Relaxed structures from a DFT study of the gas-phase abstraction HfI4 + H → HfI3 + HI

They can include metastable forms and fragments. Learned potentials proposed many of the starting structures.

The reactants' complex (1 H, 1 Hf and 4 I atoms, doublet), relaxed in ωB97X-D3(BJ):
6
pbc="F F F"
Hf 0.044 -0.158 0.208
I -1.886 -1.204 1.723
I -1.627 1.19 -1.48
I 1.56 1.346 1.766
I 1.392 -2.16 -0.87
H 0.517 0.986 -1.347
